Relaxed crystal structures

ZrTaOs (Imma), relaxed in r2SCAN:
{"group": "Imma", "cell": {"a": 5.514, "b": 5.548, "c": 7.226}, "sites": [["Zr", "4e", 0, 0.25, 0.6348], ["Ta", "4c", 0.25, 0.25, 0.25], ["Os", "4a", 0, 0, 0]]}

ZrTaOs (P4/nmm), relaxed in r2SCAN:
{"group": "P4/nmm", "origin": 2, "cell": {"a": 3.198, "c": 10.499}, "sites": [["Zr", "2c", 0.25, 0.25, 0.1], ["Os", "2c", 0.25, 0.25, 0.7294], ["Ta", "2c", 0.25, 0.25, 0.4141]]}

ZrVGe (P4/nmm), relaxed in r2SCAN:
{"group": "P4/nmm", "origin": 2, "cell": {"a": 3.728, "c": 7.334}, "sites": [["Zr", "2c", 0.25, 0.25, 0.3609], ["V", "2a", 0.75, 0.25, 0], ["Ge", "2c", 0.25, 0.25, 0.7514]]}
